Relaxed structures: I41/amd Sn(100) on I4/mmm Sr4As2O(001)

5 cells of Sn(100) on 4 of Sr4As2O(001), with [01-1] along [1-10]; the film is strained by +4.9% and −3.9% in the plane and −0.1% along its normal. The learned potential PET-MAD placed the film on the substrate, for up to three pairs of terminations. DFT then relaxed up to 6 Å on each side of the interface, with the rest of the substrate held and the rest of the film rigid, and the same atoms of each slab alone.

The interface (As24O12Sn40Sr48), relaxed in r2SCAN+rVV10:
124
Lattice="4.8388 4.8388 0 -9.6777 9.6777 0 0 0 48" pbc="T T F"
Sr 0.001 0.007 7.323
Sr -4.838 4.846 7.323
Sr 0.001 4.846 7.323
Sr -4.838 9.684 7.323
As 2.415 2.415 7.856
As -2.423 7.254 7.856
As 2.416 7.254 7.856
As -2.423 12.093 7.856
O 0 4.838 9.927
O 4.839 4.838 9.927
O -4.839 9.676 9.927
O 0 9.676 9.927
Sr -0.003 2.42 10.056
Sr -2.421 4.838 10.053
Sr 2.418 4.838 10.053
Sr -4.841 7.259 10.056
Sr -0.003 7.259 10.056
Sr -7.26 9.677 10.053
Sr -2.421 9.677 10.053
Sr -4.841 12.098 10.056
As -2.419 2.419 12.312
As 2.419 2.419 12.312
As -7.258 7.258 12.312
As -2.419 7.258 12.312
Sr 0 0 12.921
Sr -4.839 4.839 12.921
Sr 0 4.839 12.921
Sr -4.839 9.678 12.921
Sr -2.419 2.419 15.424
Sr 2.419 2.419 15.424
Sr -7.258 7.258 15.424
Sr -2.419 7.258 15.424
As 0 0 16.033
As -4.839 4.839 16.033
As 0 4.839 16.033
As -4.839 9.678 16.033
O -2.419 2.419 18.248
Sr 0 2.419 18.248
O 2.419 2.419 18.248
Sr -2.419 4.839 18.248
Sr 2.419 4.839 18.248
O -7.258 7.258 18.248
Sr -4.839 7.258 18.248
O -2.419 7.258 18.248
Sr 0 7.258 18.248
Sr -7.258 9.678 18.248
Sr -2.419 9.678 18.248
Sr -4.839 12.097 18.248
As 0 0 20.463
As -4.839 4.839 20.463
As 0 4.839 20.463
As -4.839 9.678 20.463
Sr -2.419 2.419 21.073
Sr 2.419 2.419 21.073
Sr -7.258 7.258 21.073
Sr -2.419 7.258 21.073
Sr 0 0 23.575
Sr -4.839 4.839 23.575
Sr 0 4.839 23.575
Sr -4.839 9.678 23.575
As -2.419 2.419 24.184
As 2.419 2.419 24.184
As -7.258 7.258 24.184
As -2.419 7.258 24.184
O 0 -0.001 26.251
O -4.828 4.833 26.276
Sr -2.414 4.839 26.318
O 0.001 4.838 26.273
Sr 0.009 7.255 26.331
Sr -7.263 9.678 26.318
O -4.849 9.683 26.274
Sr -4.845 12.1 26.331
Sr 0 2.417 26.379
Sr 2.422 4.838 26.411
Sr -4.84 7.258 26.37
Sr -2.419 9.678 26.374
As -2.374 7.26 28.469
As -2.464 12.097 28.472
As 2.418 2.429 28.571
As 2.424 7.246 28.571
Sr -4.692 4.732 29.274
Sr -0.149 4.893 29.304
Sr -9.519 9.615 29.324
Sr -4.98 9.776 29.274
Sn -6.538 6.956 31.112
Sn -3.121 7.54 31.11
Sn -1.759 2.131 31.312
Sn 1.775 2.69 31.313
Sn -2.48 4.913 32.207
Sn -7.181 9.58 32.214
Sn -4.182 10.526 32.449
Sn 0.573 5.698 32.458
Sn -0.619 8.772 32.45
Sn -5.374 13.591 32.47
Sn -3.748 8.982 34.927
Sn -1.065 10.354 34.905
Sn 0.978 4.409 35.021
Sn 3.891 5.252 35.008
Sn -2.838 6.081 34.965
Sn -6.814 8.409 34.975
Sn -0.043 7.344 35.123
Sn -4.774 11.984 35.124
Sn -1.874 3.24 35.33
Sn -7.777 11.254 35.329
Sn 1.518 2.753 38.149
Sn 0.55 5.656 38.149
Sn -6.224 6.624 38.149
Sn -0.418 8.56 38.149
Sn -7.192 9.527 38.149
Sn -1.475 2.032 38.151
Sn -2.443 4.936 38.151
Sn -3.411 7.839 38.151
Sn -4.379 10.742 38.151
Sn -5.346 13.645 38.151
Sn -1.916 3.325 40.927
Sn 0.959 4.38 40.924
Sn 3.891 5.26 40.927
Sn -2.884 6.228 40.927
Sn -0.009 7.284 40.924
Sn -6.783 8.252 40.924
Sn -3.851 9.131 40.927
Sn -0.977 10.187 40.924
Sn -7.751 11.155 40.924
Sn -4.819 12.035 40.927

The strained slab of I41/amd Sn(100) alone (Sn40), relaxed in r2SCAN+rVV10:
40
Lattice="4.8388 4.8388 0 -9.6777 9.6777 0 0 0 21.6" pbc="T T F"
Sn -1.429 1.878 6.369
Sn 1.467 2.871 6.369
Sn -2.397 4.782 6.37
Sn 0.499 5.775 6.369
Sn -6.275 6.743 6.37
Sn -3.364 7.685 6.369
Sn -0.468 8.678 6.37
Sn -7.243 9.646 6.368
Sn -4.332 10.588 6.37
Sn -5.3 13.492 6.37
Sn -1.882 3.241 9.158
Sn 0.953 4.409 9.157
Sn 3.925 5.177 9.157
Sn -2.849 6.144 9.158
Sn -0.014 7.313 9.158
Sn -6.789 8.28 9.157
Sn -3.817 9.047 9.157
Sn -0.982 10.216 9.159
Sn -7.757 11.184 9.157
Sn -4.785 11.951 9.158
Sn -1.47 2.005 12.297
Sn 1.523 2.726 12.295
Sn -2.438 4.909 12.297
Sn 0.556 5.63 12.295
Sn -6.219 6.597 12.295
Sn -3.406 7.812 12.297
Sn -0.412 8.533 12.295
Sn -7.187 9.501 12.295
Sn -4.373 10.715 12.297
Sn -5.341 13.619 12.297
Sn -1.911 3.298 15.073
Sn 0.964 4.354 15.07
Sn 3.896 5.234 15.073
Sn -2.878 6.201 15.073
Sn -0.003 7.257 15.07
Sn -6.778 8.225 15.07
Sn -3.846 9.105 15.073
Sn -0.971 10.16 15.07
Sn -7.746 11.128 15.07
Sn -4.814 12.008 15.073
